Relaxed point defects in InLi3Cs2O4 (Ibam)

Each is one defect in a periodic cell, named by the atoms that it adds and removes. Nearby atoms may have rearranged, and its site needn't be the most stable one. Unless it was free, the lattice is the bulk crystal's, which may come from another functional.

One O vacancy (Cs12In6Li18O23, charge +2), relaxed in r2SCAN:
59
Lattice="0 10.3089 0 7.7992 5.1545 -5.995 -7.7992 5.1545 -5.995" pbc="T T T"
O -1.319 14.195 -9.971
O 1.282 16.743 -9.957
O -1.316 8.997 -9.922
Li -2.671 10.325 -9.13
Li -2.688 12.806 -9.087
In 2.613 15.447 -9.073
Li 0.003 15.458 -9.111
Li -0.042 17.808 -9.1
Li 2.624 18.078 -9.084
Li -2.642 7.864 -8.976
In -2.603 15.487 -8.981
Li -0.236 13.167 -8.855
Li 2.848 12.908 -8.812
In -0.142 10.13 -8.735
Li 2.764 10.062 -8.736
O 1.322 14 -8.289
O -1.247 11.691 -8.225
O 1.371 9.021 -8.119
O -3.854 9.072 -8.09
O 3.795 11.512 -8.1
O -3.902 14.149 -8.092
O 3.882 16.748 -8.098
O -1.244 16.75 -8.074
Cs -4.083 6.478 -6.077
Cs -6.64 9.133 -6.094
Cs -3.671 11.668 -6.05
Cs 1.227 6.545 -6.041
Cs 6.396 6.552 -6.048
Cs 6.476 11.669 -6.043
Cs -6.399 13.93 -6.048
Cs 4.012 14.214 -5.987
Cs 3.826 8.958 -5.931
Cs 1.455 11.699 -5.861
Cs -1.143 14.199 -5.947
Cs -1.482 8.838 -5.807
O 3.903 6.453 -3.978
O -3.939 3.853 -3.925
O 1.267 3.868 -3.926
O -1.279 6.484 -3.909
O -3.824 8.963 -3.881
O 1.317 9.031 -3.911
O -1.309 11.608 -3.897
O 3.87 11.636 -3.883
In -2.58 5.152 -3.051
Li -0.019 2.722 -2.996
Li 0.001 5.18 -2.994
In 2.581 5.177 -3.016
Li 0.033 7.62 -2.986
Li -2.5 7.866 -2.995
Li 2.585 7.877 -3.011
Li -2.581 10.312 -2.963
In 0.016 10.328 -2.954
Li 2.604 10.309 -2.981
Li -2.607 12.75 -3.001
Li 2.586 12.782 -2.977
O -1.286 3.878 -2.079
O 1.281 6.461 -2.058
O -1.303 9.02 -2.039
O 1.329 11.62 -2.002

One Cs vacancy (Cs11In6Li18O24, charge -1), loosely relaxed in r2SCAN:
59
Lattice="0 10.3089 0 7.7992 5.1545 -5.995 -7.7992 5.1545 -5.995" pbc="T T T"
O -1.297 9.006 -9.872
O 1.261 16.787 -9.878
O 1.291 11.604 -9.836
O -1.324 14.166 -9.831
Li 2.57 7.838 -8.985
Li -2.598 7.858 -9.006
Li -2.611 10.327 -9.009
Li 2.575 10.296 -8.978
Li -2.633 12.756 -8.988
Li 2.578 12.762 -8.955
Li 0.004 13.034 -8.972
In 2.572 15.436 -9.044
Li -0.023 15.456 -8.959
Li -0.022 17.919 -8.987
In -0.024 10.31 -8.907
In -2.643 15.484 -8.924
O -3.857 9.012 -8.102
O 3.864 11.608 -8.094
O -3.974 14.156 -8.07
O 3.891 16.751 -8.103
O 1.314 9.002 -8.028
O -1.361 11.611 -8.039
O 1.271 14.173 -8.047
O -1.283 16.762 -8.048
Cs 1.212 6.311 -6
Cs -4.466 6.914 -6.002
Cs 6.907 6.976 -6.002
Cs -1.359 8.819 -6.007
Cs 3.743 8.863 -6.004
Cs 6.96 11.21 -6
Cs -3.843 11.464 -6.004
Cs 1.589 11.814 -6.002
Cs -1.336 14.025 -6.001
Cs -6.386 14.08 -6.006
Cs 4.465 14.217 -5.997
O 1.27 3.866 -3.955
O -1.283 6.454 -3.953
O 1.318 9.006 -3.975
O -1.357 11.612 -3.964
O -3.978 3.847 -3.935
O 3.888 6.438 -3.901
O -3.853 9.014 -3.903
O 3.868 11.609 -3.907
In -2.646 5.172 -3.08
In -0.021 10.31 -3.091
Li 0.006 2.723 -3.031
Li -0.025 5.142 -3.044
In 2.574 5.129 -2.958
Li -0.023 7.608 -3.012
Li 2.572 7.84 -3.019
Li -2.597 7.859 -2.997
Li -2.609 10.326 -2.994
Li 2.578 10.297 -3.024
Li -2.63 12.76 -3.014
Li 2.583 12.762 -3.048
O -1.324 3.857 -2.174
O 1.292 11.607 -2.165
O 1.263 6.478 -2.124
O -1.296 9.007 -2.132

One Li vacancy (Cs12In6Li17O24, charge -1), relaxed in r2SCAN:
59
Lattice="0 10.3089 0 7.7992 5.1545 -5.995 -7.7992 5.1545 -5.995" pbc="T T T"
O 1.2 11.768 -10.056
O -1.226 9.042 -9.901
O -1.289 14.176 -9.92
O 1.277 16.748 -9.936
Li -2.561 7.878 -9.01
Li 2.593 7.974 -9
Li -2.49 10.312 -8.993
In 0.212 10.313 -8.994
Li 2.604 12.645 -8.995
Li -2.562 12.743 -8.976
Li -0.005 13.016 -9.006
In -2.607 15.467 -8.997
Li -0.004 15.468 -8.991
In 2.603 15.466 -8.99
Li -0.009 17.921 -8.98
O -3.863 9.011 -8.093
O -1.226 11.583 -8.085
O -3.927 14.17 -8.069
O -1.294 16.758 -8.067
O 1.272 14.191 -8.044
O 3.934 16.739 -8.042
O 1.196 8.855 -7.929
O 4.005 11.768 -7.929
Cs 6.586 11.665 -6.051
Cs -4.044 6.534 -5.977
Cs 1.149 6.478 -6.004
Cs 3.741 8.939 -6.023
Cs -6.636 8.987 -5.983
Cs -1.377 8.962 -6.048
Cs -3.763 11.639 -5.987
Cs 1.453 11.691 -6.02
Cs -6.346 14.102 -5.977
Cs 4.052 14.142 -6.001
Cs 6.419 6.518 -5.944
Cs -1.223 14.108 -5.944
O -3.799 3.7 -4.063
O 1.262 3.858 -3.898
O -1.375 6.426 -3.907
O 3.938 6.455 -3.897
O -3.869 9.034 -3.948
O 1.331 9.017 -3.927
O -1.304 11.605 -3.926
O 3.874 11.611 -3.926
Li -0.037 2.724 -2.981
In -2.813 5.155 -2.999
Li -0.11 5.157 -2.999
In 2.599 5.157 -2.997
Li -0.038 7.589 -3.017
Li -2.591 7.859 -2.987
Li 2.601 7.863 -3
Li -2.588 10.31 -2.998
In 0.013 10.314 -2.999
Li 2.603 10.313 -3
Li -2.594 12.763 -3.011
Li 2.601 12.763 -2.999
O -1.375 3.885 -2.093
O 1.261 6.458 -2.098
O -1.304 9.02 -2.074
O 1.333 11.609 -2.07

One interstitial Li atom (Cs12In6Li19O24, charge +1), loosely relaxed in r2SCAN:
61
Lattice="0 10.3089 0 7.7992 5.1545 -5.995 -7.7992 5.1545 -5.995" pbc="T T T"
O -1.241 14.192 -9.959
O -1.262 8.986 -9.907
O 1.342 11.613 -9.921
O 1.35 16.795 -9.816
Li -2.571 10.284 -9.094
Li -2.621 12.753 -9.082
Li -2.576 7.851 -8.972
Li 2.509 7.919 -8.986
In 0.009 10.334 -8.964
Li 2.61 10.332 -8.977
Li 2.607 12.765 -8.963
Li 0 13.035 -9.011
In -2.583 15.452 -9.021
Li 0.024 15.465 -8.964
Li -0.039 17.93 -8.999
In 2.617 15.479 -8.856
O -3.871 9.065 -8.157
O -1.375 11.626 -8.141
O 3.892 11.6 -8.058
O -3.914 14.125 -8.147
O -1.298 16.757 -8.061
O 1.327 9.068 -8.015
O 1.261 14.162 -8.045
O 3.952 16.699 -7.783
Cs -3.899 6.289 -6
Li 3.811 6.274 -5.995
Cs 0.878 6.729 -6.001
Cs 6.708 6.76 -5.996
Cs -6.196 8.957 -6
Cs -1.656 9.171 -5.998
Cs 3.727 9.212 -6
Cs 6.882 11.373 -6.002
Cs 1.349 11.778 -5.998
Cs -3.879 11.897 -6
Cs 4.316 13.761 -5.999
Cs -1.106 14.092 -5.997
Cs -6.59 14.187 -6.001
O 3.947 6.39 -4.207
O 1.262 3.85 -3.953
O 1.33 9.066 -3.98
O -1.298 6.448 -3.937
O -1.374 11.626 -3.854
O 3.892 11.6 -3.937
O -3.917 3.817 -3.847
O -3.87 9.069 -3.839
In 2.612 5.166 -3.131
Li 0.001 2.725 -2.984
In -2.583 5.145 -2.975
Li 0.025 5.154 -3.032
Li -0.037 7.62 -2.999
Li -2.574 7.856 -3.023
Li 2.513 7.916 -3.012
In 0.008 10.333 -3.037
Li 2.609 10.33 -3.019
Li 2.605 12.764 -3.031
Li -2.572 10.288 -2.898
Li -2.62 12.755 -2.913
O 1.348 6.484 -2.177
O -1.26 8.987 -2.089
O 1.339 11.611 -2.075
O -1.244 3.883 -2.041

Li in place of one In atom (Cs12In5Li19O24, charge -2), relaxed in r2SCAN:
60
Lattice="0 10.3089 0 7.7992 5.1545 -5.995 -7.7992 5.1545 -5.995" pbc="T T T"
O -1.299 9.021 -9.936
O 1.3 11.603 -9.936
O -1.283 14.179 -9.941
O 1.29 16.757 -9.936
Li -2.56 7.895 -9.06
Li 2.564 12.727 -9.062
Li 0.002 7.835 -8.994
Li -2.371 10.316 -8.996
Li 0 10.311 -8.995
Li 2.372 10.31 -8.995
Li -0.001 12.791 -8.996
In -2.595 15.466 -8.993
Li 0.003 15.466 -8.993
In 2.602 15.464 -8.992
Li 2.562 7.893 -8.924
Li -2.562 12.73 -8.922
O -3.887 8.97 -8.054
O 1.301 9.02 -8.05
O -1.298 11.604 -8.051
O 3.887 11.645 -8.056
O -3.93 14.19 -8.053
O 1.288 14.175 -8.048
O 3.935 16.736 -8.047
O -1.283 16.757 -8.046
Cs -1.365 9.139 -6.247
Cs 1.366 11.482 -6.245
Cs -3.934 6.579 -5.988
Cs 1.122 6.584 -6.026
Cs -6.679 8.882 -5.963
Cs 3.865 8.89 -5.996
Cs -3.863 11.736 -6
Cs 6.68 11.738 -5.966
Cs -1.119 14.041 -6.026
Cs 3.931 14.04 -5.991
Cs 6.434 6.325 -5.749
Cs -6.435 14.302 -5.747
O -3.914 3.817 -3.937
O 1.297 3.864 -3.9
O -1.296 6.445 -3.901
O 3.917 6.49 -3.932
O -3.865 9.036 -3.943
O 1.322 9.008 -3.917
O -1.316 11.612 -3.914
O 3.873 11.586 -3.941
Li 0.001 2.705 -2.997
In -2.656 5.155 -3
Li 0 5.154 -2.998
In 2.657 5.153 -2.997
Li 0 7.602 -2.998
Li -2.592 7.867 -3.024
Li 2.594 7.868 -2.973
Li -2.595 10.308 -2.999
In 0.003 10.309 -3.001
Li 2.601 10.31 -3
Li -2.591 12.75 -2.97
Li 2.594 12.751 -3.024
O -1.3 3.863 -2.098
O 1.298 6.444 -2.096
O -1.317 9.008 -2.083
O 1.321 11.61 -2.081

In in place of one Cs atom (Cs11In7Li18O24, charge +2), loosely relaxed in r2SCAN:
60
Lattice="0 10.3089 0 7.7992 5.1545 -5.995 -7.7992 5.1545 -5.995" pbc="T T T"
O 1.136 16.319 -10.474
O -1.032 14.374 -10.396
O -1.309 9.006 -9.906
O 1.372 11.537 -9.88
In 2.575 15.342 -9.263
In -2.483 15.463 -9.178
Li 0.116 12.969 -9.141
Li -0.03 17.902 -9.11
Li -2.587 7.84 -8.977
Li -2.589 10.25 -9.029
In 0.033 10.268 -8.961
Li 2.675 10.286 -9.034
Li 2.628 12.689 -8.952
Li 0.059 15.402 -9.036
Li -2.701 12.606 -8.882
Li 2.801 7.9 -8.83
O -3.719 14.118 -8.262
O 3.777 16.687 -8.253
O 1.333 8.844 -8.212
O -1.278 11.654 -8.169
O 1.29 14.165 -8.156
O -1.153 16.67 -8.197
O -3.753 8.973 -8.004
O 3.909 11.579 -8.038
Cs 6.667 6.526 -5.999
Cs 1.069 6.607 -6
Cs -4.399 6.786 -6.008
Cs -1.468 8.882 -6.001
Cs 3.754 8.977 -6.001
In -7.593 9.975 -6.001
Cs -3.649 11.585 -5.997
Cs 1.347 11.802 -6.005
Cs 6.031 12.339 -6.005
Cs -6.279 14.014 -5.998
Cs -1.33 14.27 -6.003
Cs 3.644 14.637 -5.999
O -3.764 8.962 -3.988
O 3.908 11.588 -3.965
O 1.297 3.852 -3.842
O -1.15 6.359 -3.804
O 3.775 6.38 -3.752
O 1.335 8.844 -3.795
O -1.279 11.652 -3.838
O -3.718 3.805 -3.744
Li 2.802 7.901 -3.176
Li -2.7 12.604 -3.123
Li 2.612 12.688 -3.065
Li 0.062 5.09 -2.966
Li -2.584 7.834 -3.029
Li -2.592 10.243 -2.974
In 0.033 10.267 -3.049
Li 2.674 10.285 -2.972
Li 0.113 2.66 -2.861
Li -0.027 7.592 -2.896
In -2.479 5.148 -2.83
In 2.58 5.032 -2.738
O -1.308 9.004 -2.104
O 1.37 11.536 -2.128
O -1.028 4.06 -1.609
O 1.138 6.006 -1.527

In in place of one Li atom (Cs12In7Li17O24, charge +2), loosely relaxed in r2SCAN:
60
Lattice="0 10.3089 0 7.7992 5.1545 -5.995 -7.7992 5.1545 -5.995" pbc="T T T"
O -1.237 14.318 -10.015
O -1.332 8.983 -9.942
O 1.275 16.792 -9.921
O 1.298 11.651 -9.795
Li -2.634 10.255 -9.129
In 2.63 15.504 -9.088
Li -2.643 7.863 -8.997
Li 2.643 7.863 -8.984
In 0.003 10.158 -8.991
Li -2.844 12.706 -8.972
Li 2.855 12.697 -9.026
In 0.004 13.071 -8.994
Li 0.007 15.727 -8.978
Li -0.005 17.915 -8.996
In -2.626 15.504 -8.901
Li 2.637 10.255 -8.85
O -1.291 11.651 -8.185
O -3.857 9.045 -8.087
O -3.893 14.095 -8.126
O -1.275 16.79 -8.058
O 3.922 16.755 -8.099
O 1.338 8.986 -8.036
O 3.878 11.563 -7.989
O 1.226 14.337 -7.972
Cs -6.656 9.088 -6.209
Cs 6.374 6.396 -6.123
Cs -6.338 13.986 -6.055
Cs -4.156 6.511 -5.996
Cs 1.296 6.6 -5.987
Cs 3.903 8.964 -5.96
Cs -3.64 11.66 -6.003
Cs 6.515 11.753 -5.999
Cs 3.897 14.115 -6.026
Cs -1.455 8.835 -5.927
Cs 1.416 11.554 -5.864
Cs -1.139 14.248 -5.777
O 3.925 6.408 -3.998
O 1.273 3.844 -3.908
O -3.944 3.892 -3.904
O -1.296 6.467 -3.89
O -3.903 8.939 -3.863
O 1.317 9.021 -3.937
O -1.321 11.593 -3.925
O 3.881 11.602 -3.89
Li -0.001 2.686 -2.997
In -2.602 5.155 -2.967
Li 0.001 5.177 -2.995
In 2.603 5.155 -3.029
Li 0.002 7.601 -2.996
Li -2.512 7.854 -2.968
Li 2.516 7.854 -3.021
Li -2.582 10.299 -2.972
In 0.001 10.3 -2.994
Li 2.585 10.297 -3.021
Li -2.583 12.757 -2.999
Li 2.585 12.758 -2.993
O -1.274 3.843 -2.086
O 1.298 6.465 -2.101
O -1.315 9.021 -2.052
O 1.326 11.592 -2.065
